Relaxed surfaces of Ti5Sn3O (P63/mcm)

Miller indices refer to the conventional cell with roughly a = 8.1 Å, c = 5.4 Å. A slab's termination, or an adsorbate's site, needn't be the most stable one. Unless it was free, the lattice is the bulk crystal's, which may come from another functional.

A (10-10) slab (4 O, 12 Sn and 20 Ti atoms), relaxed in r2SCAN:
36
Lattice="5.3909 0 0 0 8.0069 0 0 0 27.2343" pbc="T T F"
Sn 1.348 2.417 7.272
Sn 4.043 5.59 7.272
Ti 0 0 7.76
Ti 2.695 0 7.76
Ti 4.043 3.17 8.695
Ti 1.348 4.837 8.695
Sn 4.043 0.755 10.088
Sn 1.348 7.252 10.088
Ti 1.348 2.287 10.158
O 0 4.003 10.199
O 2.695 4.003 10.199
Ti 4.043 5.72 10.158
Ti 4.043 3.081 11.707
Ti 1.348 4.926 11.707
Ti 0 0 12.426
Ti 2.695 0 12.426
Sn 1.348 2.395 12.957
Sn 4.043 5.612 12.957
Sn 4.043 1.608 14.277
Sn 1.348 6.399 14.277
Ti 0 4.003 14.809
Ti 2.695 4.003 14.809
Ti 1.348 0.923 15.528
Ti 4.043 7.084 15.528
O 0 0 17.035
O 2.695 0 17.035
Ti 4.043 1.716 17.077
Sn 1.348 3.248 17.146
Sn 4.043 4.759 17.146
Ti 1.348 6.291 17.077
Ti 1.348 0.834 18.539
Ti 4.043 7.173 18.539
Ti 0 4.003 19.474
Ti 2.695 4.003 19.474
Sn 4.043 1.587 19.962
Sn 1.348 6.42 19.962

A (10-10) slab with F added as an adsorbate (1 F, 8 O, 24 Sn and 40 Ti atoms), relaxed in r2SCAN with the first 36 atoms held:
73
Lattice="5.3909 8.0069 0 -5.3909 8.0069 0 0 0 27.2343" pbc="T T F"
Sn 1.348 2.417 6.022
Sn -1.348 5.59 6.022
Sn 1.348 10.424 6.022
Sn -1.348 13.597 6.022
Ti 0 0 6.51
Ti -2.695 8.007 6.51
Ti 0 8.007 6.51
Ti 2.695 8.007 6.51
Ti -1.348 3.17 7.445
Ti 1.348 4.837 7.445
Ti -1.348 11.176 7.445
Ti 1.348 12.844 7.445
Sn -4.043 7.252 8.838
Sn 1.348 7.252 8.838
Sn -1.348 8.762 8.838
Sn 4.043 8.762 8.838
Ti 1.348 2.287 8.908
O -2.695 4.003 8.949
O 0 4.003 8.949
O 2.695 4.003 8.949
Ti -1.348 5.72 8.908
Ti 1.348 10.294 8.908
O 0 12.01 8.949
Ti -1.348 13.727 8.908
Ti -1.348 3.081 10.457
Ti 1.348 4.926 10.457
Ti -1.348 11.087 10.457
Ti 1.348 12.933 10.457
Ti 0 0 11.176
Ti -2.695 8.007 11.176
Ti 0 8.007 11.176
Ti 2.695 8.007 11.176
Sn 1.348 2.395 11.707
Sn -1.348 5.612 11.707
Sn 1.348 10.402 11.707
Sn -1.348 13.619 11.707
Sn -4.044 6.404 13.043
Sn 1.349 6.404 13.043
Sn -1.348 9.623 12.991
Sn 4.043 9.621 13.046
Ti 2.682 3.994 13.545
Ti 0.014 12.001 13.545
Ti -2.688 4.014 13.567
Ti -0.007 4.014 13.567
Ti -1.348 7.089 14.255
Ti 4.043 7.118 14.29
Ti -4.003 8.945 14.275
Ti 1.307 8.945 14.275
O -2.701 8.056 15.726
O 0.006 8.056 15.726
Ti -1.348 9.792 15.752
Sn -1.348 12.769 15.803
Sn 1.336 3.255 15.908
Sn -1.348 4.791 15.933
Ti -4.12 6.275 15.872
Ti 1.424 6.275 15.872
O 2.711 7.99 15.852
O 5.376 7.99 15.852
Ti 4.043 9.711 15.858
Sn 1.359 11.261 15.908
Ti -1.348 7.342 17.208
Ti -4.047 8.843 17.291
Ti 1.352 8.843 17.291
Ti 4.043 7.07 17.35
Ti 2.705 4.235 18.163
Ti -0.009 12.242 18.163
Ti -0.002 3.956 18.257
Ti 2.697 11.963 18.257
Sn -1.348 9.793 18.597
Sn -3.704 6.5 18.74
Sn 1.009 6.5 18.74
Sn 4.043 9.535 18.744
F -1.348 13.596 19

A (10-10) slab with F added as an adsorbate (1 F, 8 O, 24 Sn and 40 Ti atoms), relaxed in r2SCAN with the first 36 atoms held:
73
Lattice="5.3909 8.0069 0 -5.3909 8.0069 0 0 0 27.2343" pbc="T T F"
Sn 1.348 2.417 6.022
Sn -1.348 5.59 6.022
Sn 1.348 10.424 6.022
Sn -1.348 13.597 6.022
Ti 0 0 6.51
Ti -2.695 8.007 6.51
Ti 0 8.007 6.51
Ti 2.695 8.007 6.51
Ti -1.348 3.17 7.445
Ti 1.348 4.837 7.445
Ti -1.348 11.176 7.445
Ti 1.348 12.844 7.445
Sn -4.043 7.252 8.838
Sn 1.348 7.252 8.838
Sn -1.348 8.762 8.838
Sn 4.043 8.762 8.838
Ti 1.348 2.287 8.908
O -2.695 4.003 8.949
O 0 4.003 8.949
O 2.695 4.003 8.949
Ti -1.348 5.72 8.908
Ti 1.348 10.294 8.908
O 0 12.01 8.949
Ti -1.348 13.727 8.908
Ti -1.348 3.081 10.457
Ti 1.348 4.926 10.457
Ti -1.348 11.087 10.457
Ti 1.348 12.933 10.457
Ti 0 0 11.176
Ti -2.695 8.007 11.176
Ti 0 8.007 11.176
Ti 2.695 8.007 11.176
Sn 1.348 2.395 11.707
Sn -1.348 5.612 11.707
Sn 1.348 10.402 11.707
Sn -1.348 13.619 11.707
Sn -4.044 6.396 13.02
Sn 1.348 6.391 13.016
Sn -1.35 9.616 13.021
Sn 4.046 9.616 13.023
Ti -2.691 4.006 13.571
Ti 0.002 4 13.581
Ti 2.693 4.002 13.581
Ti -0.007 12.013 13.572
Ti 1.348 8.942 14.248
Ti -1.352 7.065 14.271
Ti 4.044 7.063 14.274
Ti -4.041 8.935 14.274
O 0.004 8.016 15.743
O 2.689 8.014 15.742
Ti -4.043 6.271 15.813
Ti 1.342 6.297 15.801
O -2.683 7.983 15.771
Ti -1.341 9.725 15.811
Ti 4.044 9.725 15.815
O -0.013 15.993 15.775
Sn 1.347 3.233 15.936
Sn -1.332 4.74 15.943
Sn 1.345 11.268 15.901
Sn -1.368 12.75 15.948
Ti 1.344 8.854 17.242
Ti -1.325 7.172 17.268
Ti 4.014 7.183 17.271
Ti -4.036 8.752 17.258
Ti 2.69 11.983 18.25
Ti 0.071 3.967 18.346
Ti 2.619 3.962 18.349
Ti 0.001 11.976 18.253
Sn 1.346 6.496 18.64
Sn -4.05 6.393 18.702
Sn -1.276 9.551 18.69
Sn 3.959 9.555 18.694
F 1.344 3.49 19.807
